Relaxed structures from a DFT study of these cases:
- tricarbonyl(2,3-dimethylbutadiene)ruthenium adsorbed on a full inhibitor layer of butanethiol (bound by BuSH → C4H9S* + ½ H2; 6.1 per nm²) on bare Cu(111)
- the reaction Ru(dmbd)(CO)3 → Ru(dmbd)(CO)2* + CO* (Ru(dmbd)(CO)3 = tricarbonyl(2,3-dimethylbutadiene)ruthenium) at a full inhibitor layer of butanethiol (bound by BuSH → C4H9S* + ½ H2; 6.1 per nm²) on bare Cu(111)
- the reaction [C4H9S]* + Ru(dmbd)(CO)3 → [C4H9S]Ru(dmbd)(CO)2* + CO (Ru(dmbd)(CO)3 = tricarbonyl(2,3-dimethylbutadiene)ruthenium) at a full inhibitor layer of butanethiol (bound by BuSH → C4H9S* + ½ H2; 6.1 per nm²) on bare Cu(111)
- tricarbonyl(2,3-dimethylbutadiene)ruthenium adsorbed on a full inhibitor layer of butanethiol (bound by BuSH → C4H9S* + ½ H2; 6.1 per nm²), less one molecule per cell, on bare Cu(111)
- the reaction Ru(dmbd)(CO)3 → Ru(dmbd)(CO)2* + CO* (Ru(dmbd)(CO)3 = tricarbonyl(2,3-dimethylbutadiene)ruthenium) at a full inhibitor layer of butanethiol (bound by BuSH → C4H9S* + ½ H2; 6.1 per nm²), less one molecule per cell, on bare Cu(111)
- the reaction [C4H9S]* + Ru(dmbd)(CO)3 → [C4H9S]Ru(dmbd)(CO)2* + CO (Ru(dmbd)(CO)3 = tricarbonyl(2,3-dimethylbutadiene)ruthenium) at a full inhibitor layer of butanethiol (bound by BuSH → C4H9S* + ½ H2; 6.1 per nm²), less one molecule per cell, on bare Cu(111)

They can include metastable forms and reference structures, such as a clean host or a free molecule. Learned potentials proposed many of the starting structures, and made any amorphous part.

A slab (C41Cu108H82O3RuS8), relaxed in r2SCAN+rVV10 with the first 54 atoms held:
243
Lattice="13.0813 0 0 -6.5407 11.3288 0 0 0 32.5" pbc="T T F"
Cu 2.907 0 6
Cu 7.267 0 6
Cu 11.628 0 6
Cu 0.727 1.259 6
Cu 5.087 1.259 6
Cu 9.448 1.259 6
Cu -1.454 2.518 6
Cu 2.907 2.518 6
Cu 7.267 2.518 6
Cu 0.727 3.776 6
Cu 5.087 3.776 6
Cu 9.448 3.776 6
Cu -1.454 5.035 6
Cu 2.907 5.035 6
Cu 7.267 5.035 6
Cu -3.634 6.294 6
Cu 0.727 6.294 6
Cu 5.087 6.294 6
Cu -1.454 7.553 6
Cu 2.907 7.553 6
Cu 7.267 7.553 6
Cu -3.634 8.811 6
Cu 0.727 8.811 6
Cu 5.087 8.811 6
Cu -5.814 10.07 6
Cu -1.453 10.07 6
Cu 2.907 10.07 6
Cu 1.454 0 8.056
Cu 5.814 0 8.056
Cu 10.174 0 8.056
Cu -0.727 1.259 8.056
Cu 3.634 1.259 8.056
Cu 7.994 1.259 8.056
Cu 1.454 2.518 8.056
Cu 5.814 2.518 8.056
Cu 10.174 2.518 8.056
Cu -0.727 3.776 8.056
Cu 3.634 3.776 8.056
Cu 7.994 3.776 8.056
Cu -2.907 5.035 8.056
Cu 1.454 5.035 8.056
Cu 5.814 5.035 8.056
Cu -0.727 6.294 8.056
Cu 3.634 6.294 8.056
Cu 7.994 6.294 8.056
Cu -2.907 7.553 8.056
Cu 1.454 7.553 8.056
Cu 5.814 7.553 8.056
Cu -5.087 8.811 8.056
Cu -0.727 8.811 8.056
Cu 3.634 8.811 8.056
Cu -2.907 10.07 8.056
Cu 1.454 10.07 8.056
Cu 5.814 10.07 8.056
Cu 4.339 2.494 10.039
Cu 10.891 1.25 10.135
Cu -0.016 2.495 10.076
Cu 8.692 2.51 10.122
Cu 2.191 3.761 10.098
Cu 6.577 3.777 10.078
Cu 10.886 3.756 10.101
Cu -0.02 5.024 10.103
Cu 4.339 5.049 10.093
Cu -2.196 6.281 10.105
Cu 2.185 6.279 10.107
Cu 6.544 6.276 10.138
Cu -0.001 7.534 10.082
Cu 4.369 7.536 10.079
Cu 8.727 7.534 10.12
Cu -2.169 8.789 10.107
Cu 2.176 8.806 10.118
Cu 6.534 8.782 10.118
Cu -4.364 10.082 10.088
Cu -0.008 10.065 10.075
Cu 4.358 10.072 10.105
Cu -2.189 11.302 10.136
Cu 2.174 11.314 10.097
Cu 6.533 11.301 10.109
Cu 2.156 1.231 10.152
Cu 6.517 1.29 10.155
Cu 8.696 5.031 10.159
Cu 5.059 3.756 11.954
Cu 9.469 1.279 12.132
Cu 2.884 2.522 12.14
Cu 9.418 3.748 12.131
Cu 0.74 3.752 12.067
Cu -1.395 5.015 12.141
Cu 0.744 6.271 12.094
Cu -1.427 7.489 12.143
Cu 2.923 7.489 12.105
Cu -3.582 8.824 12.086
Cu 0.748 8.802 12.112
Cu 5.092 8.771 12.121
Cu 7.226 10.025 12.122
Cu 0.678 11.319 12.082
Cu 0.697 1.256 12.178
Cu 5.034 1.283 12.174
Cu -1.446 2.575 12.157
Cu -3.615 6.317 12.2
Cu 5.063 6.264 12.162
Cu 7.32 7.546 12.187
Cu -1.431 10.11 12.166
Cu 2.882 10.132 12.164
Cu 5.087 11.272 12.172
Cu 2.919 0.015 12.26
Cu 2.929 4.965 12.261
Cu 7.233 2.562 12.424
Cu 7.225 5.036 12.359
C 6.056 3.648 13.563
S -2.745 5.078 13.924
S -0.662 8.811 13.915
S 3.645 8.874 13.871
S -4.479 9.836 13.895
S 8.183 1.123 13.955
S 12.257 1.218 13.956
C 2.276 5.414 14.058
S 6.587 6.534 14.101
S 3.548 1.566 14.176
O 1.402 6.205 14.265
H 5.326 0.023 14.595
O 5.61 3.722 14.673
H -4.139 7.63 14.741
H 5.397 10.059 15.003
Ru 3.23 3.999 15.072
H 1.43 8.581 15.085
C 4.814 0.73 15.247
H 7.671 4.662 15.234
H -0.782 5.629 15.213
C -3.959 8.617 15.159
H -2.878 8.747 15.246
H 1.138 1.504 15.314
H 9.179 2.878 15.271
C 4.775 9.212 15.29
C 0.241 0.899 15.434
C 9.025 1.811 15.448
C -1.846 5.686 15.431
H 5.406 8.322 15.357
C 0.486 9.051 15.355
H 0.648 10.132 15.416
H -5.981 11.188 15.351
H 10.007 1.332 15.468
H 5.529 1.502 15.526
C 7.429 5.68 15.534
H -2.12 6.736 15.532
C 1.582 3.814 15.717
H 8.371 6.201 15.682
H 4.097 6.34 16.1
O 0.541 3.847 16.215
H -2.414 10.294 16.243
H 2.357 6.315 16.272
C 3.256 5.707 16.416
H 7.37 8.505 16.384
C 4.205 0.029 16.462
H -1.945 3.841 16.519
H -0.167 7.393 16.538
C -4.678 8.85 16.472
H 3.487 10.419 16.526
H 3.176 0.364 16.611
H 5.671 5.148 16.647
C -0.074 8.476 16.641
C 4.005 9.453 16.57
H 7.933 0.471 16.718
C -0.46 1.173 16.749
C 8.227 1.526 16.704
H 7.295 2.102 16.689
H -0.888 2.175 16.748
C -2.227 4.886 16.662
H 3.228 8.693 16.657
H -4.726 9.923 16.676
H 4.839 2.98 16.787
H 9.767 4.895 16.776
C 6.597 5.694 16.804
H -1.081 8.864 16.82
H 11.788 0.478 16.881
C 3.762 3.13 16.935
H 3.303 2.152 17.052
H 6.317 6.722 17.059
H -3.861 7.098 17.411
C -3.98 8.16 17.635
H 5.813 9.973 17.635
H 1.425 1.618 17.669
H 7.581 4.026 17.717
H 1.74 8.221 17.742
H -2.963 8.553 17.72
H -0.617 10.969 17.705
C 5.002 0.223 17.752
H 5.315 1.266 17.833
C 0.816 8.788 17.842
C 4.911 9.379 17.798
H 1.111 9.843 17.825
C 0.526 1.043 17.91
H -0.489 5.31 17.857
C 3.331 5.292 17.854
C -1.574 5.438 17.929
H 5.261 8.347 17.907
H 0.851 0.001 18
H 9.945 1.267 17.961
C 9.015 1.844 17.969
H 9.32 2.892 17.957
C 7.35 5.064 17.973
H -1.752 6.515 17.981
C 3.505 3.994 18.11
H 8.311 5.564 18.101
H 3.639 7.271 18.591
C 3.167 6.342 18.906
H 7.358 7.923 18.897
C -4.714 8.332 18.956
H -2.619 10.127 18.994
H 3.913 10.874 19.01
C -2.331 11.179 18.997
H 3.291 0.438 19.059
H 2.112 6.566 19.089
C 4.228 9.831 19.082
C -0.029 1.533 19.239
C 8.227 1.549 19.238
H -0.157 2.616 19.221
H -1.978 3.705 19.18
H 5.685 4.512 19.242
C -2.088 4.79 19.209
C 0.172 8.456 19.181
H -4.805 9.389 19.22
H 7.947 0.493 19.292
H 7.305 2.135 19.271
C 6.596 5.103 19.294
H -0.061 7.392 19.256
H -0.76 9.008 19.321
H 3.333 9.241 19.292
H 9.933 5.005 19.366
H 12.082 1.082 19.461
H 2.624 2.676 19.54
C 3.489 3.343 19.457
H 4.373 2.716 19.613
H 6.306 6.124 19.555
H -4.195 7.826 19.774
H 4.787 0.033 19.906
H 3.613 6.052 19.858
H 4.897 9.743 19.941
H 0.835 8.709 20.011
H 0.643 1.291 20.066
H 8.806 1.787 20.133
H 7.214 4.715 20.107
H -1.544 5.157 20.082
H 3.429 4.06 20.276

A slab (C40Cu108H82O2RuS8), relaxed in r2SCAN+rVV10 with the first 54 atoms held:
241
Lattice="13.0813 0 0 -6.5407 11.3288 0 0 0 32.5" pbc="T T F"
Cu 2.907 0 6
Cu 7.267 0 6
Cu 11.628 0 6
Cu 0.727 1.259 6
Cu 5.087 1.259 6
Cu 9.448 1.259 6
Cu -1.454 2.518 6
Cu 2.907 2.518 6
Cu 7.267 2.518 6
Cu 0.727 3.776 6
Cu 5.087 3.776 6
Cu 9.448 3.776 6
Cu -1.454 5.035 6
Cu 2.907 5.035 6
Cu 7.267 5.035 6
Cu -3.634 6.294 6
Cu 0.727 6.294 6
Cu 5.087 6.294 6
Cu -1.454 7.553 6
Cu 2.907 7.553 6
Cu 7.267 7.553 6
Cu -3.634 8.811 6
Cu 0.727 8.811 6
Cu 5.087 8.811 6
Cu -5.814 10.07 6
Cu -1.453 10.07 6
Cu 2.907 10.07 6
Cu 1.454 0 8.056
Cu 5.814 0 8.056
Cu 10.174 0 8.056
Cu -0.727 1.259 8.056
Cu 3.634 1.259 8.056
Cu 7.994 1.259 8.056
Cu 1.454 2.518 8.056
Cu 5.814 2.518 8.056
Cu 10.174 2.518 8.056
Cu -0.727 3.776 8.056
Cu 3.634 3.776 8.056
Cu 7.994 3.776 8.056
Cu -2.907 5.035 8.056
Cu 1.454 5.035 8.056
Cu 5.814 5.035 8.056
Cu -0.727 6.294 8.056
Cu 3.634 6.294 8.056
Cu 7.994 6.294 8.056
Cu -2.907 7.553 8.056
Cu 1.454 7.553 8.056
Cu 5.814 7.553 8.056
Cu -5.087 8.811 8.056
Cu -0.727 8.811 8.056
Cu 3.634 8.811 8.056
Cu -2.907 10.07 8.056
Cu 1.454 10.07 8.056
Cu 5.814 10.07 8.056
Cu 2.157 1.241 10.134
Cu 10.903 1.247 10.126
Cu 6.547 1.267 10.099
Cu -0.01 2.5 10.071
Cu 4.346 2.531 10.071
Cu 8.715 2.516 10.084
Cu 2.193 3.766 10.138
Cu 6.531 3.773 10.149
Cu 10.895 3.761 10.103
Cu -0.021 5.024 10.102
Cu 8.705 5.036 10.122
Cu -2.19 6.293 10.104
Cu 2.188 6.271 10.113
Cu 6.523 6.291 10.097
Cu -0.006 7.546 10.078
Cu 4.364 7.513 10.089
Cu 8.726 7.533 10.124
Cu -2.179 8.808 10.112
Cu 2.175 8.802 10.118
Cu 6.526 8.783 10.124
Cu -4.373 10.064 10.073
Cu -0.001 10.073 10.079
Cu 4.358 10.06 10.095
Cu -2.19 11.319 10.098
Cu 2.187 11.315 10.1
Cu 6.538 11.294 10.1
Cu 4.331 5.013 10.181
Cu 7.27 0.006 12.112
Cu 5.091 1.291 12.056
Cu 9.496 1.279 12.123
Cu -1.435 2.587 12.149
Cu 0.729 3.76 12.081
Cu 9.435 3.769 12.109
Cu 0.71 6.29 12.072
Cu -1.438 7.541 12.138
Cu 2.917 7.506 12.107
Cu -3.605 8.816 12.119
Cu 0.735 8.826 12.114
Cu 5.086 8.752 12.129
Cu 7.226 10.004 12.139
Cu -1.444 10.176 12.144
Cu 5.095 11.25 12.147
Cu -3.628 11.319 12.149
Cu 0.701 1.239 12.151
Cu 2.854 2.453 12.166
Cu 7.275 2.589 12.186
Cu 5.083 3.745 12.213
Cu -1.412 5.039 12.152
Cu 7.258 5.063 12.175
Cu 5.039 6.223 12.196
Cu -3.613 6.335 12.2
Cu 7.297 7.534 12.168
Cu 2.896 10.124 12.152
Cu 2.844 5.009 12.377
S 12.24 1.251 13.905
S 8.153 1.411 13.914
S 3.663 8.93 13.902
S -0.697 8.998 13.902
S -4.451 9.936 13.914
S 4.128 2.661 14.044
S -2.749 5.169 13.955
S 6.459 6.309 14.01
C 2.082 5.779 14.119
O 1.178 6.544 14.245
H 5.382 0.66 14.316
H -4.324 7.766 14.976
H 5.516 10.048 14.976
C 4.993 1.368 15.055
H 1.377 8.993 15.129
H 1.091 1.94 15.16
H 9.412 2.977 15.243
H 6.417 4.197 15.179
Ru 3.127 4.544 15.21
H 8.033 4.924 15.201
H -0.796 5.748 15.246
H 0.805 0.207 15.287
C 0.323 1.185 15.338
C 6.969 5.126 15.348
C -4.024 8.771 15.288
H -2.933 8.81 15.349
C 4.819 9.273 15.303
C 0.393 9.413 15.343
H 0.483 10.503 15.349
H 10.05 1.336 15.365
C 9.136 1.931 15.394
C -1.86 5.894 15.413
H -2.066 6.962 15.391
H 5.378 8.341 15.438
H 5.855 1.888 15.472
H -2.495 10.937 15.815
C 1.549 4.192 15.941
C 4.198 0.642 16.138
H 3.195 1.063 16.237
H 3.855 6.839 16.204
O 0.52 4.114 16.465
H 2.121 6.784 16.463
H 7.324 9.009 16.517
H 3.658 10.677 16.451
C -0.407 1.401 16.648
H -0.951 2.346 16.613
C 3.04 6.196 16.572
H -0.271 7.783 16.555
C -0.181 8.868 16.635
C -4.682 9.19 16.588
C 4.058 9.662 16.557
H 7.994 0.673 16.697
C 8.354 1.707 16.67
H 7.465 2.345 16.679
H 4.967 3.559 16.748
H -2.131 4.175 16.664
C -2.334 5.25 16.699
C 6.682 5.746 16.706
H 3.194 9.005 16.667
H -4.556 10.268 16.733
H 11.925 0.616 16.779
H 9.66 5.362 16.769
H 5.616 5.97 16.792
H 7.202 6.707 16.769
H -1.194 9.259 16.784
C 3.905 3.7 16.988
H 3.49 2.706 17.142
H 5.814 0.022 17.414
C 4.94 0.672 17.478
H 5.334 1.676 17.647
H 1.47 1.933 17.555
H 5.882 10.053 17.644
H -4.167 7.383 17.659
C 0.556 1.4 17.835
H 8.134 4.56 17.776
C -4.106 8.467 17.801
H 1.617 8.645 17.77
C 0.689 9.211 17.842
C 4.929 9.543 17.806
H 0.982 10.265 17.803
H 10.09 1.374 17.881
C 9.182 1.981 17.919
H 9.522 3.019 17.912
H 6.509 3.939 17.858
C 7.09 4.864 17.883
H -0.607 5.678 17.91
C -1.687 5.855 17.942
H -1.823 6.937 17.919
H 5.181 8.484 17.945
H -3.037 8.69 17.869
C 3.241 5.77 17.995
H 0.862 0.372 18.056
C 3.695 4.529 18.198
H -2.807 10.577 18.581
C 4.084 0.275 18.668
H 3.204 0.917 18.748
H -0.209 3.114 18.896
H 3.315 7.713 18.903
H 4.213 11.191 19.015
C -0.025 2.054 19.08
C 2.887 6.728 19.085
H 1.802 6.861 19.141
H 7.233 8.566 19.091
C -4.798 8.858 19.102
C 4.282 10.104 19.066
C 8.418 1.697 19.205
C -2.269 5.309 19.24
C 6.89 5.546 19.229
C 0.02 8.918 19.178
H 3.267 9.727 19.207
H 8.111 0.649 19.258
H 7.514 2.309 19.267
H -2.151 4.226 19.307
H 9.745 5.53 19.316
H 5.87 5.925 19.322
H 7.572 6.387 19.348
H -0.231 7.86 19.272
H -0.905 9.487 19.29
H -4.762 9.939 19.259
H 12.108 1.594 19.371
H 4.895 3.331 19.517
C 3.938 3.864 19.519
H 4.642 0.359 19.603
H 3.169 3.107 19.709
H 0.655 1.973 19.931
H -4.325 8.381 19.963
H 0.675 9.179 20.013
H 4.862 9.851 19.956
H 9.026 1.91 20.087
H 7.071 4.855 20.055
H -1.777 5.75 20.11
H 3.226 6.392 20.065
H 3.941 4.554 20.361
